Relaxed point defects in Na2SeS (P-6m2)

Each is one defect in a periodic cell, named by the atoms that it adds and removes. Nearby atoms may have rearranged, and its site needn't be the most stable one. Unless it was free, the lattice is the bulk crystal's, which may come from another functional.

Se in place of one Na atom (Na27S14Se15, charge +3), relaxed in r2SCAN+rVV10:
56
Lattice="4.531 0 -10.4093 2.2655 11.7719 0 11.3275 3.924 0" pbc="T T T"
Se 13.589 10.472 -9.284
Se 9.216 2.612 -9.221
Se 6.738 6.448 -9.188
Se 11.277 6.67 -9.228
Se 4.595 2.419 -9.064
Se 8.873 10.571 -9.054
Se 16.032 14.531 -8.992
Se 6.809 11.77 -7.806
Na 6.907 3.949 -7.699
Na 11.276 4.019 -7.68
Na 9.021 7.761 -7.675
Na 13.565 7.92 -7.71
Na 15.796 11.712 -7.695
Na 11.409 11.754 -7.708
S 8.964 12.999 -6.446
S 13.687 5.174 -6.335
S 4.558 5.264 -6.318
S 11.333 9.092 -6.256
S 6.742 9.27 -6.347
S 13.519 13.1 -6.271
S 9.063 5.227 -6.194
Na 9.068 2.635 -5.171
Na 4.531 2.7 -5.231
Na 6.795 6.509 -5.156
Na 4.438 10.427 -5.211
Na 9.115 10.4 -5.204
Na 13.581 10.448 -5.196
Na 11.293 6.541 -5.138
S 9.007 13.042 -4.334
S 2.301 1.279 -4.222
S 4.523 5.245 -4.164
S 6.773 9.186 -4.238
S 11.34 9.126 -4.101
S 13.55 13.062 -4.117
S 9.058 5.222 -4.046
Na 2.319 3.938 -2.723
Na 11.301 3.9 -2.706
Na 6.781 4.014 -2.705
Na 4.444 7.81 -2.718
Na 9.061 7.843 -2.706
Na 11.38 11.727 -2.718
Na 6.809 11.812 -2.726
Se 4.625 2.66 -1.26
Se 6.742 6.621 -1.269
Se 9.07 10.481 -1.317
Se 2.254 6.475 -1.224
Se 11.343 6.478 -1.055
Se 4.44 10.52 -1.043
Se 11.411 14.468 -0.979
Na 6.824 9.204 -0.099
Na 11.295 9.182 -0.078
Na 9.093 13.047 -0.079
Na 2.443 1.399 -0.028
Na 4.542 5.246 -0.014
Na 8.933 5.359 -0.027
Na 2.252 8.996 -0.004

Se in place of one Na atom (Na27S14Se15, charge -1), loosely relaxed in r2SCAN+rVV10:
56
Lattice="4.531 0 -10.4093 2.2655 11.7719 0 11.3275 3.924 0" pbc="T T T"
Na 6.701 1.343 -10.406
Na 9.066 5.238 -10.348
Na 15.888 9.003 -10.342
Se 9.184 10.373 -9.272
Se 6.77 6.537 -9.169
Se 11.388 6.544 -9.166
Se 13.641 10.408 -9.204
Se 15.771 14.316 -9.238
Se 8.992 2.625 -9.118
Se 4.529 2.313 -8.828
Na 6.832 11.313 -8.027
Na 11.396 11.77 -7.751
Na 11.281 3.951 -7.736
Na 9.091 7.807 -7.732
Na 15.831 11.789 -7.697
Na 6.607 3.948 -7.499
Na 13.722 7.861 -7.534
S 9 5.263 -6.263
S 6.835 9.083 -6.294
S 11.312 9.226 -6.333
S 13.632 13.175 -6.276
Se 4.506 1.617 -6.228
S 4.473 5.455 -6.222
S 13.34 5.356 -6.139
S 9.306 13.191 -6.123
Na 6.731 6.591 -5.152
Na 4.605 10.54 -5.218
Na 9.049 10.535 -5.228
Na 13.564 10.565 -5.183
Na 9.225 2.739 -5.115
Na 11.129 6.654 -5.029
S 11.312 9.231 -4.18
S 8.913 5.276 -4.109
S 4.458 5.358 -4.085
S 6.832 9.25 -4.149
S 13.685 13.149 -4.122
S 13.305 5.207 -4.048
S 9.36 13.068 -4.024
Na 6.801 11.992 -2.878
Na 2.253 3.869 -2.75
Na 6.623 3.888 -2.807
Na 4.566 7.877 -2.713
Na 11.426 11.716 -2.668
Na 11.214 4.016 -2.616
Na 9.093 7.853 -2.627
Se 4.538 10.512 -1.297
Se 11.251 14.358 -1.255
Se 4.48 2.644 -1.152
Se 2.305 6.506 -1.203
Se 6.794 6.497 -1.206
Se 11.31 6.573 -1.246
Se 9.089 10.49 -1.241
Na 2.271 9.129 -0.121
Na 6.863 9.124 -0.075
Na 9.131 5.245 -0.011
Na 8.974 13.058 -0.016

Se in place of one Na atom (Na27S14Se15, charge -3), relaxed in r2SCAN+rVV10:
56
Lattice="4.531 0 -10.4093 2.2655 11.7719 0 11.3275 3.924 0" pbc="T T T"
Se 5.932 2.49 -10.38
Na 9.025 5.21 -10.392
Na 11.725 9.343 -10.393
Na 13.621 12.643 -10.398
Se 9.04 2.543 -9.167
Se 6.715 6.476 -9.18
Se 11.356 6.538 -9.193
Se 9.158 10.313 -9.244
Se 15.875 14.396 -9.2
Se 4.332 2.522 -8.612
Se 13.665 10.476 -8.578
Na 11.314 3.919 -7.794
Na 9 7.79 -7.768
Na 7.015 11.641 -7.787
Na 11.277 11.693 -7.771
Na 6.747 3.914 -7.686
Na 15.869 11.792 -7.68
Na 13.425 7.945 -7.552
S 13.593 5.246 -6.358
S 6.733 9.106 -6.422
S 9.027 5.246 -6.309
S 11.059 9.062 -6.347
S 9.254 13.092 -6.315
S 13.626 13.253 -6.173
S 4.53 5.241 -6
Na 13.523 10.562 -5.63
Na 4.646 2.58 -5.358
Na 9.128 2.691 -5.183
Na 6.79 6.511 -5.18
Na 4.569 10.508 -5.242
Na 11.375 6.529 -5.077
Na 9.067 10.504 -4.833
S 6.686 9.091 -4.275
S 11.533 9.18 -4.267
S 2.395 1.309 -4.213
S 9.09 5.29 -4.155
S 9.174 13.218 -4.175
S 13.643 13.17 -4.023
S 4.698 5.163 -3.861
Na 2.345 3.915 -2.763
Na 8.941 7.953 -2.84
Na 4.501 7.769 -2.67
Na 11.342 11.753 -2.746
Na 6.873 3.883 -2.609
Na 11.479 3.861 -2.611
Na 6.723 11.819 -2.59
Se 11.189 6.534 -1.776
Se 9.024 10.488 -1.832
Se 4.595 2.622 -1.161
Se 2.171 6.449 -1.203
Se 6.81 6.513 -1.211
Se 4.57 10.328 -1.247
Se 11.357 14.358 -1.215
Na 9.217 5.293 -0.021
Na 2.285 9.089 -0.012
Na 10.902 9.202 -0.029

Se in place of one Na atom (Na27S14Se15, charge +2, atomic moments summing to 0.7 μB), loosely relaxed in r2SCAN+rVV10:
56
Lattice="4.531 0 -10.4093 2.2655 11.7719 0 11.3275 3.924 0" pbc="T T T"
Na 13.479 5.323 -10.401
Se 9.191 10.373 -9.338
Se 13.67 10.462 -9.271
Se 9.203 2.609 -9.198
Se 6.772 6.462 -9.204
Se 11.3 6.616 -9.218
Se 4.533 2.349 -8.935
Se 16.086 14.571 -8.92
Na 11.397 11.741 -7.753
Se 6.812 11.772 -7.826
Na 6.865 3.931 -7.675
Na 9.044 7.795 -7.721
Na 15.836 11.736 -7.695
Na 11.243 4.067 -7.605
Na 13.48 7.911 -7.622
S 6.745 9.224 -6.392
S 9.009 13.055 -6.418
S 4.494 5.251 -6.329
S 11.267 9.169 -6.267
S 13.527 13.132 -6.31
S 8.975 5.247 -6.189
S 13.346 5.392 -6.132
Na 4.433 2.596 -5.282
Na 9.05 10.46 -5.258
Na 9.053 2.638 -5.19
Na 6.728 6.523 -5.186
Na 13.556 10.481 -5.214
Na 4.478 10.57 -5.246
Na 11.164 6.617 -5.085
S 6.76 9.2 -4.268
S 9.005 13.072 -4.29
S 4.479 5.203 -4.177
S 13.585 13.092 -4.158
S 11.291 9.199 -4.111
S 2.16 1.353 -4.016
S 8.986 5.232 -4.038
Na 4.498 7.802 -2.764
Na 6.835 11.819 -2.757
Na 2.296 3.912 -2.703
Na 11.304 3.903 -2.698
Na 6.758 3.957 -2.737
Na 9.043 7.853 -2.714
Na 11.403 11.77 -2.731
Se 6.78 6.554 -1.26
Se 4.628 10.418 -1.315
Se 9.148 10.485 -1.309
Se 4.612 2.636 -1.234
Se 2.286 6.488 -1.243
Se 11.384 6.405 -0.942
Se 11.466 14.443 -0.923
Na 6.948 9.134 -0.133
Na 11.349 9.134 -0.069
Na 9.111 13.064 -0.059
Na 2.454 1.258 -0.017
Na 4.554 5.229 -0.02
Na 2.38 9.046 -0.022

Se in place of one Na atom (Na27S14Se15, charge -2, atomic moments summing to 0.6 μB), relaxed in r2SCAN+rVV10:
56
Lattice="4.531 0 -10.4093 2.2655 11.7719 0 11.3275 3.924 0" pbc="T T T"
Se 5.968 2.467 -10.406
Na 9.044 5.218 -10.398
Na 15.662 9.018 -10.403
Na 13.615 12.889 -10.396
Se 9.052 2.585 -9.182
Se 6.749 6.497 -9.169
Se 11.377 6.52 -9.203
Se 9.125 10.359 -9.231
Se 15.875 14.398 -9.193
Se 13.641 10.462 -8.88
Se 4.387 2.519 -8.619
Na 11.321 3.929 -7.77
Na 9.074 7.819 -7.756
Na 6.956 11.637 -7.766
Na 11.288 11.744 -7.817
Na 6.777 3.916 -7.68
Na 15.852 11.77 -7.717
Na 13.482 7.944 -7.614
S 13.592 5.233 -6.369
S 11.223 9.146 -6.358
S 9.039 5.246 -6.298
S 6.787 9.114 -6.343
S 9.198 13.066 -6.229
S 13.617 13.167 -6.248
S 4.517 5.265 -6.114
Na 13.533 10.525 -5.433
Na 4.616 2.591 -5.347
Na 9.114 2.645 -5.174
Na 6.78 6.533 -5.177
Na 4.561 10.486 -5.249
Na 11.367 6.527 -5.07
Na 9.053 10.502 -5.036
S 2.382 1.296 -4.223
S 6.738 9.142 -4.192
S 11.366 9.183 -4.219
S 9.053 5.252 -4.143
S 9.142 13.137 -4.081
S 13.635 13.1 -4.094
S 4.584 5.22 -3.967
Na 2.295 3.921 -2.759
Na 8.963 7.975 -2.79
Na 11.457 3.831 -2.66
Na 4.507 7.804 -2.65
Na 11.328 11.749 -2.691
Na 6.816 3.9 -2.63
Na 6.765 11.8 -2.591
Se 11.199 6.493 -1.788
Se 9.075 10.475 -1.51
Se 4.555 2.617 -1.181
Se 2.202 6.476 -1.193
Se 6.826 6.518 -1.225
Se 4.566 10.373 -1.238
Se 11.343 14.38 -1.216
Na 9.24 5.295 -0.012
Na 2.284 9.117 -0.001
Na 6.994 9.232 -0.004

Se in place of one S atom (Na28S13Se15, charge -2), relaxed in r2SCAN+rVV10:
56
Lattice="4.531 0 -10.4093 2.2655 11.7719 0 11.3275 3.924 0" pbc="T T T"
Na 9.046 5.329 -10.385
Na 13.553 5.271 -10.407
Se 15.856 6.52 -9.287
Se 9.058 2.701 -9.202
Se 6.851 6.726 -9.197
Se 11.29 6.677 -9.175
Se 13.637 10.384 -9.166
Se 15.786 14.358 -9.169
Se 9.079 10.994 -8.787
Na 6.771 3.817 -7.819
Na 11.574 11.79 -7.761
Na 11.31 3.927 -7.703
Na 13.621 7.794 -7.716
Na 9.089 8.199 -7.708
Na 6.546 11.631 -7.675
Na 15.852 11.767 -7.722
Se 9.04 12.482 -6.706
S 13.556 5.235 -6.377
S 4.539 5.12 -6.306
S 9.031 5.068 -6.276
S 6.752 8.975 -6.312
S 13.642 13.066 -6.345
S 11.41 9.075 -6.195
Na 6.82 6.416 -5.259
Na 8.87 2.402 -5.227
Na 4.691 2.454 -5.227
Na 11.276 6.484 -5.224
Na 13.612 10.416 -5.205
Na 9.09 10.468 -4.913
Na 4.548 10.429 -4.841
S 2.264 1.399 -4.236
S 4.543 5.195 -4.157
S 6.858 8.995 -4.174
S 13.497 12.979 -4.209
S 9.079 5.131 -4.125
S 11.355 9.074 -4.047
S 9.03 13.173 -3.795
Na 11.349 3.901 -2.751
Na 6.811 3.912 -2.674
Na 2.305 3.953 -2.726
Na 9.028 7.818 -2.675
Na 4.522 7.866 -2.738
Na 6.824 11.854 -2.694
Na 11.247 11.877 -2.648
Se 4.559 10.464 -1.701
Se 11.315 6.609 -1.313
Se 4.531 2.731 -1.222
Se 6.775 6.627 -1.203
Se 2.239 6.661 -1.228
Se 9.051 10.433 -1.185
Se 11.364 14.463 -1.182
Na 2.269 1.201 -0.251
Na 9.038 13.095 -0.176
Na 11.393 9.183 -0.017
Na 6.547 9.408 -0.025
Na 2.517 9.452 -0.028

S in place of one Na atom (Na27S15Se14, charge +1), relaxed in r2SCAN+rVV10:
56
Lattice="4.531 0 -10.4093 2.2655 11.7719 0 11.3275 3.924 0" pbc="T T T"
Na 6.802 9.185 -10.39
Se 9.031 2.563 -9.22
Se 11.249 6.532 -9.214
Se 15.814 6.572 -9.191
Se 9.102 10.478 -9.227
Se 13.603 10.496 -9.179
Se 6.798 6.549 -9.141
Se 15.863 14.455 -9.136
Na 13.411 7.928 -7.913
Na 6.881 3.842 -7.768
Na 11.184 3.857 -7.84
Na 6.945 11.733 -7.755
Na 15.86 11.895 -7.832
Na 9.06 7.871 -7.727
Na 11.372 11.73 -7.727
S 9.056 5.216 -6.267
S 6.771 9.121 -6.261
S 11.353 9.101 -6.262
S 9.271 12.917 -6.224
S 13.665 13.103 -6.247
S 4.459 2.729 -6.117
S 13.966 5.614 -6.067
S 4.348 4.833 -6.043
Na 9.105 2.596 -5.17
Na 9.106 10.369 -5.151
Na 11.223 6.538 -5.116
Na 6.859 6.571 -5.123
Na 4.561 10.403 -5.117
Na 13.477 10.543 -5.119
S 2.136 1.243 -4.108
S 9.013 5.185 -4.109
S 4.489 5.425 -4.067
S 11.37 9.088 -4.105
S 6.826 9.162 -4.104
S 9.206 12.96 -4.099
S 13.616 13.107 -4.093
Na 6.734 3.83 -2.752
Na 6.85 11.851 -2.753
Na 2.273 3.898 -2.649
Na 11.206 3.9 -2.617
Na 9.081 7.845 -2.64
Na 4.513 7.967 -2.619
Na 11.339 11.771 -2.643
Se 4.51 10.531 -1.259
Se 4.52 2.612 -1.241
Se 6.768 6.541 -1.247
Se 11.306 6.547 -1.232
Se 2.259 6.562 -1.179
Se 9.066 10.477 -1.209
Se 11.288 14.408 -1.167
Na 6.78 9.187 -0.075
Na 2.237 1.326 -0.028
Na 4.502 5.209 -0.031
Na 9.025 5.263 -0.022
Na 11.334 9.163 -0.011
Na 9.055 13.088 -0.021

S in place of one Na atom (Na27S15Se14, charge +3), loosely relaxed in r2SCAN+rVV10:
56
Lattice="4.531 0 -10.4093 2.2655 11.7719 0 11.3275 3.924 0" pbc="T T T"
Se 13.588 10.482 -9.272
Se 9.266 2.623 -9.222
Se 6.726 6.398 -9.21
Se 11.246 6.709 -9.232
Se 4.616 2.328 -9.05
Se 8.753 10.611 -8.968
Se 16.158 14.605 -8.937
S 6.84 11.754 -7.991
Na 6.931 3.906 -7.665
Na 13.545 7.889 -7.677
Na 15.821 11.709 -7.664
Na 11.415 11.787 -7.676
Na 11.28 4.068 -7.638
Na 8.993 7.739 -7.627
S 4.545 5.224 -6.354
S 9.063 13.033 -6.402
S 13.587 5.222 -6.275
S 11.304 9.113 -6.282
S 6.744 9.171 -6.301
S 13.552 13.111 -6.284
S 9.054 5.225 -6.183
Na 4.53 2.607 -5.296
Na 9.073 2.632 -5.171
Na 6.771 6.486 -5.172
Na 9.057 10.434 -5.237
Na 13.573 10.445 -5.222
Na 4.488 10.464 -5.247
Na 11.295 6.548 -5.145
S 9.044 13.061 -4.281
S 2.266 1.291 -4.151
S 4.508 5.197 -4.205
S 6.76 9.139 -4.188
S 11.317 9.14 -4.128
S 13.577 13.068 -4.13
S 9.057 5.227 -4.035
Na 2.333 3.896 -2.771
Na 4.441 7.789 -2.764
Na 11.362 11.72 -2.783
Na 6.816 11.829 -2.776
Na 11.318 3.91 -2.739
Na 6.784 4.014 -2.744
Na 9.037 7.859 -2.739
Se 4.673 2.667 -1.26
Se 2.235 6.429 -1.251
Se 6.72 6.654 -1.272
Se 9.064 10.498 -1.308
Se 11.348 6.47 -1.011
Se 4.393 10.546 -0.945
Se 11.453 14.509 -0.912
Na 6.825 9.237 -0.108
Na 11.266 9.184 -0.079
Na 9.125 13.059 -0.087
Na 2.49 1.439 -0.039
Na 4.545 5.244 -0.022
Na 8.898 5.414 -0.025
Na 2.237 8.923 -0.024

S in place of one Na atom (Na27S15Se14, charge -1), loosely relaxed in r2SCAN+rVV10:
56
Lattice="4.531 0 -10.4093 2.2655 11.7719 0 11.3275 3.924 0" pbc="T T T"
Na 11.149 9.293 -10.403
Se 9.072 2.67 -9.196
Se 6.787 6.58 -9.193
Se 11.337 6.582 -9.203
Se 15.847 6.583 -9.214
Se 13.543 10.518 -9.171
Se 15.933 14.416 -9.209
Se 9.03 10.354 -8.66
Na 6.783 3.864 -7.827
Na 11.356 3.923 -7.772
Na 13.587 7.872 -7.775
Na 15.859 11.816 -7.734
Na 6.807 11.876 -7.729
Na 11.295 11.871 -7.725
Na 9.071 7.682 -7.621
S 13.586 5.267 -6.387
S 9.072 5.173 -6.276
S 4.515 5.253 -6.31
S 6.816 9.102 -6.293
S 13.591 13.054 -6.33
S 11.293 9.14 -6.212
S 9.059 13.164 -6.179
Na 4.526 2.64 -5.232
Na 9.086 2.61 -5.168
Na 6.794 6.492 -5.225
Na 11.323 6.542 -5.188
Na 13.566 10.422 -5.235
Na 9.036 10.502 -5.249
Na 4.546 10.493 -5.141
S 2.268 1.379 -4.238
S 4.528 5.185 -4.154
S 13.604 13.029 -4.178
S 9.066 5.236 -4.122
S 6.773 9.085 -4.143
S 11.328 9.137 -4.057
S 9.061 13.113 -4.032
Na 4.524 7.669 -2.782
Na 11.358 4.033 -2.688
Na 9.061 7.899 -2.658
Na 11.316 11.771 -2.67
Na 6.77 11.874 -2.671
Na 2.261 3.866 -2.61
Na 6.816 3.937 -2.637
Se 4.509 10.339 -1.76
Se 4.547 2.679 -1.21
Se 2.245 6.568 -1.222
Se 6.798 6.614 -1.232
Se 11.324 6.601 -1.23
Se 8.997 10.519 -1.198
Se 11.391 14.412 -1.23
Na 4.538 5.267 -0.004
Na 9.08 5.285 -0.024
Na 11.286 9.195 -0.001
Na 2.441 9.25 -0.009
S 4.654 11.7 -0.02
Na 9.068 13.154 0

S in place of one Na atom (Na27S15Se14, charge -3), loosely relaxed in r2SCAN+rVV10:
56
Lattice="4.531 0 -10.4093 2.2655 11.7719 0 11.3275 3.924 0" pbc="T T T"
Na 15.897 9.194 -10.387
Na 6.855 9.485 -10.39
Na 13.684 13.263 -10.334
Na 6.618 1.24 -10.152
Se 11.277 6.695 -9.271
Se 13.678 10.686 -9.157
Se 8.864 2.633 -9.136
Se 15.587 6.542 -9.146
Se 6.741 6.615 -9.115
Se 15.828 14.875 -9.022
Se 9.059 10.384 -8.897
Na 11.002 4.034 -7.982
Na 13.532 8.092 -7.832
Na 9.051 7.87 -7.666
Na 11.307 11.685 -7.685
Na 15.954 12.048 -7.657
Na 6.476 3.801 -7.489
Na 6.998 11.801 -7.476
S 13.314 4.232 -6.713
S 8.996 5.216 -6.367
S 14.422 5.969 -6.38
S 13.601 12.928 -6.298
S 9.291 13.046 -6.257
S 4.566 5.427 -6.21
S 11.365 8.962 -6.206
S 6.931 9.134 -6.114
Na 9.228 10.426 -5.328
Na 9.187 2.605 -5.188
Na 11.698 6.185 -5.245
Na 6.842 6.547 -5.16
Na 13.598 10.337 -5.14
Na 4.605 10.205 -4.88
S 9.125 5.253 -4.229
S 4.615 5.307 -4.067
S 11.524 8.833 -4.066
S 13.565 12.898 -4.149
S 9.268 13.017 -4.127
S 6.97 9.062 -3.966
S 2.249 0.695 -3.505
Na 2.494 3.536 -2.879
Na 6.841 3.85 -2.83
Na 7.047 11.96 -2.796
Na 11.081 3.96 -2.657
Na 9.207 7.831 -2.713
Na 4.501 7.976 -2.66
Na 11.347 11.767 -2.642
Se 4.513 11.062 -1.626
Se 6.753 6.726 -1.298
Se 11.304 14.33 -1.344
Se 11.408 6.675 -1.231
Se 9.052 10.497 -1.174
Se 4.63 2.73 -1.131
Se 2.291 6.736 -1.141
Na 8.999 5.31 -0.225
Na 6.59 9.436 -0.12
Na 4.476 5.332 -0.025

S in place of one Na atom (Na27S15Se14, charge -2, atomic moments summing to 0.7 μB), loosely relaxed in r2SCAN+rVV10:
56
Lattice="4.531 0 -10.4093 2.2655 11.7719 0 11.3275 3.924 0" pbc="T T T"
Na 6.894 9.361 -10.388
Na 13.534 13.137 -10.363
Na 6.694 1.326 -10.245
Se 6.775 6.603 -9.16
Se 11.283 6.637 -9.235
Se 13.638 10.594 -9.196
Se 15.854 14.513 -9.198
Se 8.945 2.675 -9.121
Se 15.662 6.589 -9.106
Se 9.07 10.481 -9.007
Na 11.216 3.955 -7.863
Na 13.494 8.078 -7.87
Na 9.067 7.902 -7.722
Na 11.312 11.718 -7.68
Na 15.922 11.879 -7.703
Na 6.552 3.788 -7.458
Na 6.928 11.913 -7.5
S 13.418 4.743 -6.406
S 9.048 5.2 -6.324
S 13.623 13.008 -6.313
S 3.309 2.456 -6.152
S 4.633 5.471 -6.22
S 11.345 9.024 -6.229
S 6.917 9.17 -6.213
S 9.294 13.02 -6.18
Na 9.204 10.436 -5.273
Na 9.176 2.607 -5.225
Na 11.498 6.307 -5.199
Na 6.883 6.594 -5.177
Na 13.607 10.349 -5.189
Na 4.589 10.185 -5.122
S 9.06 5.214 -4.173
S 13.552 12.908 -4.164
S 4.615 5.403 -4.081
S 11.475 8.89 -4.086
S 6.978 9.129 -4.061
S 9.278 13.044 -4.048
S 2.144 0.514 -3.508
Na 2.506 3.573 -3.004
Na 6.716 3.891 -2.826
Na 7.011 11.899 -2.845
Na 9.149 7.81 -2.681
Na 4.548 7.985 -2.709
Na 11.359 11.682 -2.683
Na 11.014 3.93 -2.593
Se 4.48 10.92 -1.585
Se 6.755 6.647 -1.263
Se 11.361 6.605 -1.205
Se 2.315 6.699 -1.192
Se 9.049 10.459 -1.215
Se 11.212 14.316 -1.22
Se 4.552 2.67 -1.143
Na 6.643 9.356 -0.088
Na 4.483 5.291 -0.021
Na 9.018 5.288 -0.023
Na 11.388 9.179 -0.014

S in place of one Se atom (Na28S15Se13, charge -2), relaxed in r2SCAN+rVV10:
56
Lattice="4.531 0 -10.4093 2.2655 11.7719 0 11.3275 3.924 0" pbc="T T T"
Na 9.067 5.222 -10.397
Na 6.795 9.173 -10.385
Na 11.343 9.172 -10.39
Na 13.594 13.096 -10.389
Na 6.358 1.58 -10.342
Na 14.041 5.501 -10.326
Na 15.877 8.668 -10.321
Se 9.008 2.594 -9.166
Se 6.783 6.523 -9.173
Se 11.397 6.524 -9.214
Se 13.647 10.42 -9.178
Se 9.059 10.485 -9.172
Se 15.861 14.47 -9.173
S 4.555 2.638 -8.541
Na 6.724 3.888 -7.664
Na 11.269 3.954 -7.716
Na 9.116 7.804 -7.724
Na 13.633 7.773 -7.663
Na 11.328 11.764 -7.737
Na 15.865 11.772 -7.741
Na 6.775 11.87 -7.678
S 8.939 5.184 -6.406
S 11.348 9.186 -6.421
S 13.431 5.112 -6.266
S 6.824 9.16 -6.281
S 13.592 13.086 -6.276
S 4.49 5.337 -6.136
S 9.15 13.004 -6.13
Na 4.512 2.588 -5.623
Na 9.066 2.589 -5.193
Na 6.772 6.547 -5.189
Na 4.549 10.414 -5.22
Na 9.076 10.448 -5.199
Na 13.57 10.511 -5.202
Na 11.338 6.502 -4.797
S 8.953 5.158 -4.257
S 11.342 9.236 -4.271
S 2.427 1.192 -4.15
S 6.809 9.13 -4.124
S 13.608 13.103 -4.119
S 4.501 5.332 -3.986
S 9.133 13.032 -3.981
Na 2.293 3.894 -2.738
Na 6.757 3.913 -2.676
Na 11.344 3.953 -2.715
Na 9.05 7.86 -2.722
Na 6.844 11.787 -2.67
Na 4.516 7.888 -2.622
Na 11.352 11.756 -2.636
Se 11.305 6.579 -1.808
Se 4.489 2.584 -1.185
Se 2.25 6.533 -1.196
Se 6.804 6.542 -1.236
Se 9.115 10.477 -1.199
Se 4.533 10.556 -1.197
Se 11.323 14.438 -1.196

One interstitial Na atom (Na65S32Se32, charge +1), relaxed in r2SCAN+rVV10:
129
Lattice="13.593 -7.8479 0 11.3275 3.924 -10.4093 11.3275 3.924 10.4093" pbc="T T T"
Na 15.858 1.306 -10.407
Na 11.332 3.924 -10.404
Se 20.311 -1.263 -9.176
Se 13.553 2.64 -9.177
Na 20.372 -3.908 -7.685
Na 13.595 -0.037 -7.68
Na 18.086 0.014 -7.694
Na 22.628 0.013 -7.68
Na 15.888 3.94 -7.679
Na 11.331 3.92 -7.37
S 18.125 -2.617 -6.281
S 22.658 -2.623 -6.275
S 27.193 -2.625 -6.266
S 11.329 1.296 -6.27
S 15.857 1.301 -6.272
S 20.381 1.295 -6.279
Na 15.864 -1.318 -5.199
Na 20.386 -1.318 -5.198
Na 24.928 -1.29 -5.158
Na 29.462 -1.305 -5.188
Na 9.05 2.583 -5.161
Na 18.126 2.604 -5.199
Na 22.656 2.597 -5.212
Na 13.623 2.589 -5.144
S 13.602 -2.624 -4.116
S 18.139 -2.63 -4.127
S 22.672 -2.635 -4.123
S 27.193 -2.624 -4.114
S 6.798 1.299 -4.135
S 11.335 1.29 -4.117
S 15.872 1.292 -4.117
S 20.401 1.286 -4.125
S 24.922 1.303 -4.132
S 18.126 5.219 -4.115
Na 15.9 -3.906 -2.717
Na 20.431 -3.914 -2.691
Na 9.061 -0.009 -2.678
Na 13.598 -0.01 -2.671
Na 18.131 -0.009 -2.685
Na 22.668 -0.044 -2.688
Na 27.193 0.001 -2.68
Na 11.347 3.904 -2.665
Na 15.867 3.924 -2.672
Na 20.393 3.877 -2.718
Se 13.597 -5.28 -1.226
Se 18.207 -5.182 -1.225
Se 6.772 -1.298 -1.218
Se 11.336 -1.334 -1.219
Se 15.857 -1.322 -1.218
Se 20.403 -1.312 -1.22
Se 24.954 -1.333 -1.218
Se 29.483 -1.298 -1.217
Se 22.654 2.522 -1.225
Se 9.095 2.603 -1.22
Se 13.617 2.602 -1.219
Se 18.133 2.624 -1.219
Se 27.16 2.63 -1.218
Se 20.44 6.561 -1.227
Na 11.134 -6.428 0.003
Na 16.056 -6.429 0
Na 9.044 -2.586 0.004
Na 13.603 -2.619 0.001
Na 18.139 -2.574 0.004
Na 22.67 -2.623 0.002
Na 27.226 -2.628 0.006
Na 6.839 1.303 0.002
Na 11.351 1.288 0.004
Na 15.873 1.298 0.002
Na 20.359 1.279 0.005
Na 24.942 1.271 0.004
Na 29.415 1.311 0.005
Na 22.661 5.004 0.003
Na 18.134 5.227 0.003
Se 13.597 -5.28 1.233
Se 18.207 -5.185 1.23
Se 6.771 -1.3 1.227
Se 11.335 -1.337 1.224
Se 15.857 -1.323 1.226
Se 20.403 -1.312 1.227
Se 24.953 -1.332 1.228
Se 29.486 -1.298 1.228
Se 22.656 2.523 1.231
Se 9.095 2.6 1.226
Se 13.617 2.602 1.224
Se 18.133 2.625 1.225
Se 27.161 2.63 1.227
Se 20.44 6.56 1.231
Na 15.897 -3.911 2.725
Na 20.429 -3.913 2.698
Na 9.06 -0.015 2.689
Na 13.594 -0.008 2.671
Na 18.127 -0.003 2.686
Na 22.668 -0.042 2.697
Na 27.196 0.006 2.683
Na 11.349 3.905 2.668
Na 15.863 3.92 2.676
Na 20.391 3.879 2.713
S 13.599 -2.621 4.122
S 18.135 -2.624 4.132
S 22.67 -2.628 4.13
S 27.192 -2.621 4.121
S 6.794 1.301 4.14
S 11.323 1.293 4.12
S 15.866 1.296 4.124
S 20.4 1.295 4.13
S 24.925 1.304 4.138
S 18.126 5.221 4.119
Na 13.612 2.588 5.15
Na 15.861 -1.314 5.205
Na 20.384 -1.309 5.199
Na 24.928 -1.288 5.164
Na 29.464 -1.307 5.194
Na 9.038 2.596 5.164
Na 18.126 2.607 5.202
Na 22.658 2.595 5.217
S 18.124 -2.614 6.287
S 22.657 -2.619 6.282
S 27.196 -2.627 6.274
S 11.324 1.297 6.273
S 15.854 1.303 6.279
S 20.382 1.299 6.284
Na 11.333 3.919 7.372
Na 20.367 -3.91 7.69
Na 13.59 -0.038 7.688
Na 18.086 0.018 7.702
Na 22.63 0.018 7.686
Na 15.891 3.941 7.684
Se 20.31 -1.262 9.185
Se 13.554 2.643 9.183
